Relaxed structures: P4/n SrBr2(001) on F-43m GaAs(110)

1 cell of SrBr2(001) on 6 of GaAs(110), with [010] along [001]; the film is strained by +3.3% and −2.6% in the plane and −0.1% along its normal. The learned potential PET-MAD placed the film on the substrate, for up to three pairs of terminations. DFT then relaxed up to 6 Å on each side of the interface, with the rest of the substrate held and the rest of the film rigid, and the same atoms of each slab alone.

The interface (72 As, 60 Br, 72 Ga and 30 Sr atoms), relaxed in r2SCAN+rVV10:
234
Lattice="0 11.2994 0 -11.9848 0 0 0 0 60.48" pbc="T T F"
As -7.998 1.229 7.749
As -4.003 1.229 7.749
As -0.008 1.229 7.749
As -7.998 6.878 7.749
As -4.003 6.878 7.749
As -0.008 6.878 7.749
Ga -9.995 2.421 8.419
Ga -6 2.421 8.419
Ga -2.005 2.421 8.419
Ga -9.995 8.071 8.419
Ga -6 8.071 8.419
Ga -2.005 8.071 8.419
Ga -7.991 0.015 9.903
Ga -3.996 0.015 9.903
Ga -0.001 0.015 9.903
Ga -7.991 5.665 9.903
Ga -3.996 5.665 9.903
Ga -0.001 5.665 9.903
As -9.99 4.246 10.003
As -5.995 4.246 10.003
As -2 4.246 10.003
As -9.99 9.896 10.003
As -5.995 9.896 10.003
As -2 9.896 10.003
As -7.991 1.387 11.969
As -3.996 1.387 11.969
As -0.001 1.387 11.969
Ga -9.987 2.811 12
Ga -5.992 2.811 12
Ga -1.998 2.811 12
As -7.991 7.037 11.969
As -3.996 7.037 11.969
As -0.001 7.037 11.969
Ga -9.987 8.46 12
Ga -5.992 8.46 12
Ga -1.998 8.46 12
Ga -7.99 0 13.982
Ga -3.995 0 13.982
Ga 0 0 13.982
As -9.987 4.237 13.982
As -5.992 4.237 13.982
As -1.997 4.237 13.982
Ga -7.99 5.65 13.982
Ga -3.995 5.65 13.982
Ga 0 5.65 13.982
As -9.987 9.887 13.982
As -5.992 9.887 13.982
As -1.997 9.887 13.982
As -7.99 1.412 15.98
As -3.995 1.412 15.98
As 0 1.412 15.98
Ga -9.987 2.825 15.98
Ga -5.992 2.825 15.98
Ga -1.997 2.825 15.98
As -7.99 7.062 15.98
As -3.995 7.062 15.98
As 0 7.062 15.98
Ga -9.987 8.475 15.98
Ga -5.992 8.475 15.98
Ga -1.997 8.475 15.98
Ga -7.99 0 17.977
Ga -3.995 0 17.977
Ga 0 0 17.977
As -9.987 4.237 17.977
As -5.992 4.237 17.977
As -1.997 4.237 17.977
Ga -7.99 5.65 17.977
Ga -3.995 5.65 17.977
Ga 0 5.65 17.977
As -9.987 9.887 17.977
As -5.992 9.887 17.977
As -1.997 9.887 17.977
As -7.99 1.412 19.974
As -3.995 1.412 19.974
As 0 1.412 19.974
Ga -9.987 2.825 19.974
Ga -5.992 2.825 19.974
Ga -1.997 2.825 19.974
As -7.99 7.062 19.974
As -3.995 7.062 19.974
As 0 7.062 19.974
Ga -9.987 8.475 19.974
Ga -5.992 8.475 19.974
Ga -1.997 8.475 19.974
Ga -7.99 0 21.972
Ga -3.995 0 21.972
Ga 0 0 21.972
As -9.987 4.237 21.972
As -5.992 4.237 21.972
As -1.997 4.237 21.972
Ga -7.99 5.65 21.972
Ga -3.995 5.65 21.972
Ga 0 5.65 21.972
As -9.987 9.887 21.972
As -5.992 9.887 21.972
As -1.997 9.887 21.972
As -7.99 1.412 23.969
As -3.995 1.412 23.969
As 0 1.412 23.969
Ga -9.987 2.825 23.969
Ga -5.992 2.825 23.969
Ga -1.997 2.825 23.969
As -7.99 7.062 23.969
As -3.995 7.062 23.969
As 0 7.062 23.969
Ga -9.987 8.475 23.969
Ga -5.992 8.475 23.969
Ga -1.997 8.475 23.969
As -9.98 4.268 25.948
Ga -7.986 11.256 25.928
Ga -3.977 11.255 25.936
Ga -0.002 11.258 25.916
As -5.997 4.242 25.969
As -2.015 4.246 25.979
Ga -7.983 5.683 25.994
Ga -4.004 5.665 25.951
Ga -0.012 5.659 25.98
As -9.985 9.842 25.989
As -5.985 9.846 26.007
As -1.988 9.825 26.018
As -11.977 1.528 27.8
As -7.986 1.433 27.88
As -3.992 1.422 27.899
Ga -5.981 2.835 27.981
Ga -9.953 2.891 27.964
Ga -2.01 2.864 28.017
As -11.983 7.011 28.046
As -4.002 7.037 27.97
Ga -10.02 8.464 28.05
As -7.991 7.062 28.063
Ga -1.99 8.448 28.106
Ga -5.986 8.473 28.08
Ga -0.048 11.04 29.331
Ga -8.042 10.971 29.506
Ga -4.017 10.983 29.556
Ga -7.928 5.256 29.734
Ga -4.007 5.339 29.731
Ga -11.94 5.344 29.861
As -5.956 3.917 30.128
As -9.925 3.957 30.133
As -10.098 9.849 30.111
As -1.99 4.016 30.16
As -6.035 9.8 30.211
As -1.971 9.858 30.19
Br -3.868 6.91 31.642
Br -0.171 7.035 32.067
Br -7.736 5.886 32.441
Sr -0.007 10.089 33.115
Sr -8.179 2.855 33.222
Br -9.016 9.098 33.208
Br -11.151 3.87 33.275
Sr -2.241 4.724 33.346
Sr -5.988 8.384 33.353
Br -5.212 3.323 34.14
Br -2.965 9.725 34.122
Br -6.485 0.025 34.169
Br -1.76 1.761 34.161
Sr -10.088 6.501 34.447
Br -10.112 0.83 34.628
Br -4.133 6.535 35.031
Br -0.728 5.621 35.936
Br -11.314 8.915 35.896
Sr -4.099 0.883 35.971
Br -8.902 4.1 35.962
Br -7.511 7.444 35.983
Sr -11.828 2.684 36.54
Sr -8.379 10.356 36.577
Sr -5.956 4.81 36.803
Sr -2.266 8.248 36.802
Br -6.636 1.928 37.569
Br -2.957 3.258 37.56
Br -5.25 9.793 37.56
Br -1.57 11.123 37.569
Br -10.095 0.875 38.445
Br -4.103 6.526 38.489
Br -11.242 4.143 39.374
Br -7.564 5.473 39.365
Br -0.643 7.578 39.365
Br -8.949 8.908 39.375
Sr -8.134 2.532 40.249
Sr -2.318 4.71 40.244
Sr -5.888 8.34 40.245
Sr -0.073 10.518 40.249
Sr -10.095 6.525 41
Br -5.163 3.222 41.238
Br -3.044 9.829 41.238
Br -1.605 1.87 41.27
Br -6.603 11.181 41.27
Br -10.096 0.876 41.971
Br -4.103 6.525 42.039
Br -0.61 5.531 42.741
Br -7.596 7.519 42.741
Br -9.036 4.179 42.771
Br -11.155 8.871 42.771
Sr -4.104 0.875 43.011
Sr -11.881 2.69 43.766
Sr -6.064 4.868 43.761
Sr -2.141 8.182 43.76
Sr -8.312 10.359 43.765
Br -6.636 1.928 44.645
Br -2.957 3.258 44.636
Br -5.25 9.793 44.636
Br -1.57 11.123 44.644
Br -10.095 0.875 45.521
Br -4.103 6.526 45.565
Br -11.242 4.143 46.45
Br -7.564 5.473 46.441
Br -0.643 7.578 46.441
Br -8.949 8.908 46.45
Sr -8.162 2.525 47.279
Sr -2.283 4.721 47.332
Sr -5.923 8.337 47.331
Sr -0.048 10.528 47.281
Br -5.131 3.185 48.059
Sr -10.096 6.529 48.101
Br -3.075 9.86 48.061
Br -1.573 1.874 48.274
Br -6.636 11.177 48.278
Br -10.097 0.877 49.035
Br -4.101 6.527 49.198
Br -9.006 4.158 49.831
Br -11.188 8.897 49.832
Br -0.56 5.515 49.877
Br -7.643 7.539 49.875
Sr -4.102 0.876 50.013
Sr -6.03 4.62 50.541
Sr -2.178 8.433 50.55
Sr -0.009 2.428 50.91
Sr -8.198 10.626 50.912
Br -3.218 3.49 51.485
Br -4.988 9.553 51.483
Br -6.554 1.828 51.594
Br -1.644 11.226 51.591
Br -10.1 0.876 52.718

The strained slab of P4/n SrBr2(001) alone (60 Br and 30 Sr atoms), relaxed in r2SCAN+rVV10:
90
Lattice="0 11.2994 0 -11.9848 0 0 0 0 34.56" pbc="T T F"
Br -4.101 6.524 6.568
Br -7.64 5.573 7.688
Br -0.557 7.48 7.684
Br -10.983 3.911 7.795
Br -9.2 9.145 7.806
Sr -2.192 4.977 8.366
Sr -6.001 8.073 8.372
Sr -8.171 2.782 8.733
Sr -0.034 10.27 8.742
Sr -10.091 6.528 9.274
Br -1.651 1.888 9.411
Br -6.548 11.16 9.408
Br -5.201 3.245 9.454
Br -3.005 9.807 9.456
Br -10.091 0.874 10.087
Br -4.098 6.521 10.245
Br -0.64 5.528 11.004
Br -7.561 7.521 11.008
Sr -4.102 0.878 11.182
Br -9.065 4.212 11.222
Br -11.12 8.836 11.226
Sr -11.914 2.686 11.953
Sr -6.036 4.877 12.004
Sr -2.167 8.174 12.006
Sr -8.271 10.369 11.952
Br -6.633 1.927 12.843
Br -2.954 3.257 12.834
Br -5.247 9.792 12.834
Br -1.567 11.122 12.843
Br -10.092 0.874 13.719
Br -4.1 6.525 13.763
Br -11.239 4.142 14.648
Br -7.561 5.472 14.639
Br -0.639 7.577 14.639
Br -8.946 8.907 14.649
Sr -8.13 2.531 15.523
Sr -2.315 4.71 15.518
Sr -5.885 8.339 15.518
Sr -0.07 10.518 15.523
Sr -10.092 6.524 16.273
Br -1.602 1.869 16.544
Br -5.16 3.221 16.512
Br -3.041 9.828 16.512
Br -6.6 11.18 16.544
Br -10.093 0.875 17.245
Br -4.1 6.524 17.313
Br -9.033 4.178 18.045
Br -0.607 5.53 18.015
Br -7.593 7.518 18.014
Br -11.152 8.87 18.045
Sr -4.101 0.875 18.284
Sr -11.877 2.689 19.04
Sr -6.061 4.867 19.034
Sr -2.138 8.181 19.034
Sr -8.309 10.358 19.039
Br -6.633 1.927 19.919
Br -2.954 3.257 19.909
Br -5.247 9.792 19.91
Br -1.567 11.122 19.918
Br -10.092 0.874 20.795
Br -4.1 6.525 20.839
Br -11.239 4.142 21.724
Br -7.561 5.472 21.715
Br -0.639 7.577 21.715
Br -8.946 8.907 21.724
Sr -8.158 2.524 22.553
Sr -2.28 4.72 22.606
Sr -5.92 8.336 22.605
Sr -0.045 10.527 22.555
Br -5.128 3.184 23.333
Br -3.072 9.859 23.334
Sr -10.093 6.528 23.375
Br -1.57 1.873 23.548
Br -6.633 11.176 23.552
Br -10.094 0.876 24.309
Br -4.098 6.526 24.471
Br -9.003 4.157 25.105
Br -7.639 7.538 25.149
Br -11.184 8.896 25.106
Br -0.557 5.514 25.151
Sr -4.098 0.875 25.287
Sr -6.027 4.62 25.815
Sr -2.175 8.432 25.824
Sr -0.006 2.427 26.184
Sr -8.194 10.625 26.186
Br -3.215 3.489 26.759
Br -4.984 9.552 26.756
Br -6.551 1.827 26.868
Br -1.641 11.226 26.865
Br -10.097 0.875 27.992
